Relaxed structures: P63/mcm Ti5Si3(10-10) on F-43m AlSb(110)

2 cells of Ti5Si3(10-10) on 3 of AlSb(110), with [1-210] along [1-1-2]; the film is strained by +4.6% and +1.5% in the plane and −1.4% along its normal. The learned potential PET-MAD placed the film on the substrate, for up to three pairs of terminations. DFT then relaxed up to 6 Å on each side of the interface, with the rest of the substrate held and the rest of the film rigid, and the same atoms of each slab alone.

The strained slab of P63/mcm Ti5Si3(10-10) alone (24 Si and 40 Ti atoms), relaxed in r2SCAN+rVV10:
64
Lattice="4.3594 6.1652 0 -8.7189 6.1652 0 0 0 24" pbc="T T F"
Ti -1.649 3.23 6.59
Ti 1.752 3.416 6.591
Ti -6.009 6.312 6.59
Ti -2.608 6.499 6.591
Si 0.275 1.327 6.914
Si -4.085 4.41 6.914
Si -0.172 5.319 6.912
Si -4.532 8.401 6.911
Ti 2.231 6.406 7.04
Ti 0.051 7.947 7.04
Ti -2.129 9.488 7.04
Ti -4.309 11.029 7.04
Si -2.386 2.189 8.743
Si 2.488 4.458 8.743
Si -6.746 5.271 8.743
Si -1.872 7.541 8.743
Ti 0.051 3.323 8.905
Ti -2.128 4.865 8.905
Ti -4.308 6.406 8.905
Ti -6.488 7.947 8.905
Ti 0.565 6.362 9.472
Ti 3.896 6.449 9.473
Ti -3.795 9.445 9.472
Ti -0.463 9.532 9.473
Si 0.66 1.871 11.104
Si -0.558 4.776 11.104
Si -3.699 4.953 11.104
Si -4.917 7.858 11.104
Ti -2.078 2.623 11.152
Ti 2.18 4.023 11.152
Ti -6.437 5.706 11.152
Ti -2.179 7.105 11.152
Ti 0.607 6.418 12.714
Ti 3.856 6.394 12.713
Ti -3.753 9.5 12.714
Ti -0.504 9.477 12.713
Ti 0.05 3.323 13.244
Ti -2.129 4.863 13.247
Ti -4.309 6.406 13.244
Ti -6.489 7.946 13.247
Si -2.357 2.227 13.605
Si 2.46 4.417 13.605
Si -6.716 5.31 13.605
Si -1.899 7.5 13.605
Si 0.285 1.343 14.991
Si -4.074 4.426 14.991
Si -0.183 5.302 14.989
Si -4.542 8.385 14.989
Ti 2.231 6.405 15.334
Ti 0.052 7.945 15.334
Ti -2.128 9.487 15.334
Ti -4.308 11.028 15.334
Ti -1.58 3.325 15.861
Ti 1.685 3.32 15.861
Ti -5.94 6.408 15.861
Ti -2.674 6.403 15.861
Ti -0.087 0.813 17.394
Ti -4.447 3.896 17.394
Si 2.797 4.899 17.441
Ti 0.188 5.834 17.392
Si 1.667 7.915 17.44
Si -1.562 7.981 17.441
Ti -4.171 8.916 17.392
Si -2.693 10.997 17.44

The interface (33 Al, 33 Sb, 24 Si and 40 Ti atoms), relaxed in r2SCAN+rVV10:
130
Lattice="4.3594 6.1652 0 -8.7189 6.1652 0 0 0 48" pbc="T T F"
Sb -2.184 1.735 6.821
Sb -6.543 7.9 6.821
Sb -2.184 7.9 6.821
Al -0.007 0.486 7.631
Al -4.366 6.652 7.631
Al -0.007 6.652 7.631
Al -2.177 3.056 9.149
Al -6.537 9.221 9.149
Al -2.177 9.221 9.149
Sb -4.357 4.606 9.287
Sb 0.002 4.606 9.287
Sb -4.357 10.772 9.287
Al -0.001 0.02 11.447
Sb -2.178 1.57 11.402
Al -4.36 6.186 11.447
Al -0.001 6.186 11.447
Sb -6.538 7.736 11.402
Sb -2.178 7.736 11.402
Al -2.18 3.083 13.604
Al 2.18 3.083 13.604
Sb -4.359 4.624 13.604
Sb 0 4.624 13.604
Al -2.18 9.248 13.604
Sb -4.359 10.789 13.604
Al 0 0 15.784
Sb -2.18 1.541 15.784
Al -4.359 6.165 15.784
Al 0 6.165 15.784
Sb -6.539 7.707 15.784
Sb -2.18 7.707 15.784
Al -2.18 3.083 17.963
Al 2.18 3.083 17.963
Sb -4.359 4.624 17.963
Sb 0 4.624 17.963
Al -2.18 9.248 17.963
Sb -4.359 10.789 17.963
Al 0 0 20.143
Sb -2.18 1.541 20.143
Al -4.359 6.165 20.143
Al 0 6.165 20.143
Sb -6.539 7.707 20.143
Sb -2.18 7.707 20.143
Al -2.18 3.083 22.323
Al 2.18 3.083 22.323
Sb -4.359 4.624 22.323
Sb 0 4.624 22.323
Al -2.18 9.248 22.323
Sb -4.359 10.789 22.323
Al 0.001 0.025 24.44
Sb -6.537 7.676 24.425
Sb 2.133 7.656 24.393
Sb -2.206 7.705 24.549
Al -4.38 6.105 24.595
Al -0.046 6.138 24.55
Al -2.241 3.305 26.295
Sb -4.421 10.725 26.53
Al -6.558 9.03 26.713
Al -2.164 9.289 26.724
Sb 0.029 4.56 26.756
Sb -4.397 4.75 26.988
Al -5.736 7.088 28.32
Sb 2.037 7.76 28.32
Al -8.514 6.315 28.483
Sb -2.458 7.752 28.959
Al -0.364 4.793 29.479
Sb 2.24 3.365 29.614
Ti -4.096 5.59 30.144
Si -2.512 3.304 30.305
Si -6.844 6.104 30.324
Ti -4.006 10.213 30.339
Ti -0.028 2.216 30.441
Ti 0.154 7.367 30.368
Si -1.335 9.723 30.353
Si 2.913 6.184 30.453
Ti -5.868 7.897 31.89
Ti -2.546 7.948 31.916
Ti -1.434 4.813 31.985
Ti 1.591 4.805 31.984
Ti -2.048 1.684 32.413
Ti -4.158 3.297 32.382
Ti -8.525 6.319 32.43
Ti -6.366 4.796 32.473
Si -3.948 5.942 32.723
Si -0.138 6.85 32.823
Si -4.421 9.846 32.813
Si 0.354 2.765 32.87
Si -2.234 3.665 34.184
Si 2.591 5.884 34.179
Si -6.617 6.798 34.175
Si -1.743 8.964 34.179
Ti 0.152 4.81 34.529
Ti -4.189 7.884 34.531
Ti -6.379 9.422 34.533
Ti -2.043 6.327 34.55
Ti -4.729 4.802 35.045
Ti -0.409 1.679 35.129
Ti 0.728 7.885 35.099
Ti -3.632 10.974 35.085
Si 0.766 3.35 36.665
Ti -2 4.074 36.665
Ti 2.311 5.526 36.665
Si -0.459 6.252 36.665
Si -3.593 6.433 36.665
Ti -6.36 7.157 36.665
Ti -2.048 8.608 36.665
Si -4.819 9.334 36.665
Ti -0.387 1.725 38.245
Ti -4.746 4.808 38.245
Ti 0.692 7.872 38.248
Ti -3.667 10.955 38.248
Ti 0.154 4.798 38.837
Ti -2.027 6.339 38.84
Ti -4.206 7.881 38.837
Ti -6.386 9.421 38.84
Si -2.276 3.675 39.091
Si 2.583 5.923 39.091
Si -6.635 6.757 39.091
Si -1.776 9.006 39.091
Si 0.392 2.823 40.681
Si -3.968 5.905 40.681
Si -0.083 6.772 40.685
Si -4.443 9.855 40.685
Ti -2.026 1.716 40.804
Ti -4.206 3.257 40.806
Ti -6.385 4.799 40.804
Ti -8.566 6.34 40.806
Ti -1.537 4.724 41.244
Ti 1.841 4.874 41.244
Ti -5.896 7.807 41.244
Ti -2.518 7.956 41.244

The strained slab of P63/mcm Ti5Si3(10-10) alone (24 Si and 40 Ti atoms), relaxed in r2SCAN+rVV10:
64
Lattice="4.3594 6.1652 0 -8.7189 6.1652 0 0 0 24" pbc="T T F"
Si -2.62 3.2 6.506
Si -6.979 6.283 6.506
Si 2.907 6.395 6.506
Si -1.453 9.478 6.506
Ti 0.021 2.312 6.58
Ti -4.338 5.394 6.58
Ti 0.265 7.284 6.58
Ti -4.094 10.367 6.58
Ti -1.499 4.788 8.115
Ti 1.786 4.808 8.115
Ti -5.858 7.87 8.115
Ti -2.573 7.89 8.115
Ti -2.036 1.715 8.629
Ti -4.216 3.256 8.628
Ti -6.395 4.798 8.629
Ti -8.575 6.339 8.628
Si 0.383 2.826 8.988
Si -3.976 5.909 8.988
Si -0.096 6.77 8.988
Si -4.455 9.852 8.988
Si -2.272 3.692 10.377
Si 2.56 5.903 10.377
Si -6.631 6.775 10.377
Si -1.8 8.986 10.377
Ti 0.144 4.798 10.738
Ti -2.036 6.339 10.736
Ti -4.216 7.881 10.738
Ti -6.396 9.422 10.736
Ti -0.409 1.703 11.286
Ti -4.769 4.786 11.286
Ti 0.697 7.893 11.287
Ti -3.662 10.975 11.287
Si 0.756 3.348 12.86
Ti -2.011 4.072 12.861
Ti 2.301 5.524 12.86
Si -0.47 6.249 12.86
Si -3.604 6.43 12.86
Ti -6.37 7.154 12.861
Ti -2.059 8.606 12.86
Si -4.829 9.332 12.86
Ti -0.398 1.723 14.441
Ti -4.757 4.805 14.441
Ti 0.682 7.87 14.444
Ti -3.678 10.952 14.444
Ti 0.143 4.796 15.032
Ti -2.037 6.336 15.035
Ti -4.217 7.879 15.032
Ti -6.397 9.419 15.035
Si -2.286 3.672 15.287
Si 2.572 5.921 15.286
Si -6.646 6.755 15.287
Si -1.787 9.004 15.286
Si 0.381 2.82 16.876
Si -3.978 5.903 16.876
Si -0.094 6.77 16.881
Si -4.454 9.853 16.881
Ti -2.036 1.714 17
Ti -4.217 3.255 17.001
Ti -6.396 4.797 17
Ti -8.576 6.338 17.001
Ti -1.548 4.722 17.439
Ti 1.83 4.871 17.439
Ti -5.907 7.805 17.439
Ti -2.529 7.954 17.439

The interface (33 Al, 33 Sb, 24 Si and 40 Ti atoms), relaxed in r2SCAN+rVV10:
130
Lattice="4.3594 6.1652 0 -8.7189 6.1652 0 0 0 50.4" pbc="T T F"
Sb -2.184 1.735 7.663
Sb -6.543 7.9 7.663
Sb -2.184 7.9 7.663
Al -0.007 0.486 8.473
Al -4.366 6.652 8.473
Al -0.007 6.652 8.473
Al -2.177 3.056 9.991
Al -6.537 9.221 9.991
Al -2.177 9.221 9.991
Sb -4.357 4.606 10.13
Sb 0.002 4.606 10.13
Sb -4.357 10.772 10.13
Sb -2.178 1.57 12.244
Sb -6.538 7.736 12.244
Sb -2.178 7.736 12.244
Al -0.001 0.02 12.289
Al -4.36 6.186 12.289
Al -0.001 6.186 12.289
Al -2.18 3.083 14.446
Al 2.18 3.083 14.446
Sb -4.359 4.624 14.446
Sb 0 4.624 14.446
Al -2.18 9.248 14.446
Sb -4.359 10.789 14.446
Al 0 0 16.626
Sb -2.18 1.541 16.626
Al -4.359 6.165 16.626
Al 0 6.165 16.626
Sb -6.539 7.707 16.626
Sb -2.18 7.707 16.626
Al -2.18 3.083 18.806
Al 2.18 3.083 18.806
Sb -4.359 4.624 18.806
Sb 0 4.624 18.806
Al -2.18 9.248 18.806
Sb -4.359 10.789 18.806
Al 0 0 20.985
Sb -2.18 1.541 20.985
Al -4.359 6.165 20.985
Al 0 6.165 20.985
Sb -6.539 7.707 20.985
Sb -2.18 7.707 20.985
Al -2.18 3.083 23.165
Al 2.18 3.083 23.165
Sb -4.359 4.624 23.165
Sb 0 4.624 23.165
Al -2.18 9.248 23.165
Sb -4.359 10.789 23.165
Al 0.006 0.019 25.293
Al -0.017 6.134 25.346
Sb -2.163 7.698 25.331
Sb 2.164 7.663 25.304
Al -4.356 6.176 25.356
Sb -6.543 7.722 25.364
Sb -4.341 10.733 27.39
Al -2.249 3.013 27.473
Al 2.108 3.16 27.504
Sb -0.118 4.636 27.548
Al -2.11 9.288 27.456
Sb -4.32 4.678 27.57
Al -8.637 6.127 29.484
Sb 2.134 7.55 29.617
Sb -2.455 7.997 29.814
Sb -6.757 8.069 29.84
Al -0.216 5.97 29.883
Al -3.264 5.286 29.963
Si 0.049 4.118 31.523
Si -4.438 7.085 31.512
Si -0.433 8.239 31.528
Si -4.788 11.059 31.551
Ti -0.307 1.526 31.793
Ti -2.418 3.214 31.754
Ti -6.875 6.127 31.801
Ti -4.711 4.603 32.099
Ti 1.353 6.229 32.197
Ti -1.79 6.045 32.289
Ti -6.285 9.206 32.352
Ti -3.002 9.168 32.425
Si -1.931 1.677 33.904
Si -7.442 7.607 33.935
Ti -0.306 3.806 33.964
Si -2.974 4.502 33.969
Si -6.388 4.774 33.993
Ti -4.689 6.92 33.971
Ti -0.373 8.58 33.99
Ti -4.717 11.704 33.968
Ti -1.952 6.209 35.544
Ti 1.29 6.191 35.511
Ti -6.311 9.267 35.524
Ti -3.084 9.257 35.558
Ti -4.674 4.643 35.995
Ti -0.334 1.559 36.05
Ti -2.498 3.082 36.092
Ti -6.875 6.199 36.099
Si -0.101 4.201 36.446
Si -4.46 7.283 36.446
Si -0.558 8.171 36.447
Si -4.917 11.253 36.447
Si -2.737 5.088 37.813
Si 2.08 7.284 37.813
Si -7.097 8.17 37.813
Si -2.279 10.366 37.813
Ti 1.85 4.644 38.183
Ti -0.33 6.185 38.185
Ti -2.51 7.726 38.183
Ti -4.69 9.268 38.185
Ti -4.13 3.125 38.71
Ti -0.888 3.081 38.712
Ti -8.49 6.208 38.71
Ti -5.247 6.164 38.712
Si 0.263 4.706 40.292
Ti -2.49 5.438 40.278
Ti 1.838 6.933 40.278
Si -0.92 7.667 40.291
Si -4.097 7.788 40.292
Ti -6.849 8.52 40.278
Ti -2.522 10.016 40.278
Si -5.279 10.75 40.291
Ti -4.146 3.104 41.92
Ti -0.876 3.112 41.925
Ti -8.505 6.187 41.92
Ti -5.235 6.195 41.925
Ti -0.335 6.187 42.345
Ti -4.694 9.269 42.345
Ti 1.851 4.648 42.352
Ti -2.509 7.73 42.352
Si -2.719 5.127 42.785
Si 2.052 7.255 42.783
Si -7.079 8.21 42.785
Si -2.308 10.338 42.783

The strained slab of P63/mcm Ti5Si3(10-10) alone (24 Si and 40 Ti atoms), relaxed in r2SCAN+rVV10:
64
Lattice="4.3594 6.1652 0 -8.7189 6.1652 0 0 0 25.6" pbc="T T F"
Si -0.114 4.163 7.144
Si -4.473 7.246 7.144
Si -0.547 8.172 7.145
Si -4.906 11.254 7.145
Ti -0.331 1.544 7.529
Ti -2.51 3.085 7.535
Ti -4.69 4.626 7.529
Ti -6.87 6.168 7.535
Ti -1.957 6.179 8.008
Ti 1.296 6.155 8.008
Ti -3.063 9.238 8.007
Ti -6.316 9.261 8.008
Si -1.921 1.599 9.612
Ti -0.379 3.792 9.645
Si -3.1 4.57 9.612
Si -6.28 4.682 9.612
Ti -4.738 6.875 9.645
Si -7.46 7.653 9.612
Ti -0.283 8.542 9.646
Ti -4.642 11.624 9.646
Ti 1.293 6.149 11.22
Ti -1.955 6.186 11.22
Ti -3.067 9.232 11.22
Ti -6.315 9.269 11.22
Ti -0.331 1.544 11.734
Ti -2.511 3.085 11.73
Ti -4.69 4.626 11.734
Ti -6.87 6.167 11.73
Si -0.103 4.183 12.117
Si -4.462 7.265 12.117
Si -0.56 8.152 12.118
Si -4.919 11.235 12.118
Si -2.739 5.07 13.485
Si 2.078 7.265 13.485
Si -7.099 8.152 13.485
Si -2.281 10.348 13.485
Ti 1.848 4.626 13.854
Ti -0.332 6.167 13.857
Ti -2.511 7.708 13.854
Ti -4.692 9.249 13.857
Ti -4.132 3.107 14.382
Ti -0.89 3.063 14.384
Ti -5.249 6.146 14.384
Ti -8.492 6.19 14.382
Ti -2.492 5.419 15.95
Ti 1.836 6.915 15.949
Ti -6.851 8.502 15.95
Ti -2.524 9.997 15.949
Si 0.261 4.687 15.963
Si -0.922 7.649 15.962
Si -4.099 7.77 15.963
Si -5.281 10.732 15.962
Ti -4.147 3.086 17.591
Ti -0.878 3.094 17.597
Ti -8.507 6.169 17.591
Ti -5.237 6.176 17.597
Ti 1.849 4.629 18.024
Ti -0.337 6.168 18.016
Ti -2.511 7.712 18.024
Ti -4.696 9.251 18.016
Si -2.721 5.109 18.457
Si 2.05 7.237 18.455
Si -7.081 8.191 18.457
Si -2.31 10.319 18.455
